Relaxed point defects in InAl2As3 (Cc)

Each is one defect in a periodic cell, named by the atoms that it adds and removes. Nearby atoms may have rearranged, and its site needn't be the most stable one. Unless it was free, the lattice is the bulk crystal's, which may come from another functional.

One interstitial H atom (Al4As6HIn2), relaxed in r2SCAN+rVV10 with the lattice free:
13
Lattice="2.3724 0.0036 -6.6995 -3.6752 6.167 -0.0326 3.6793 6.1693 0.0274" pbc="T T T"
Al 2.278 5.054 -6.624
Al 2.287 9.223 -6.609
In 2.722 1.039 -6.515
As 2.325 5.123 -4.154
As 2.516 9.081 -4.136
As -1.185 7.27 -3.951
Al 1.204 3.101 -3.279
Al 1.181 7.158 -3.335
In 1.186 11.223 -3.298
As 0.678 7.14 -0.95
As 1.327 3.266 -0.805
As -2.386 4.904 -0.7
H 2.189 7.149 -0.261
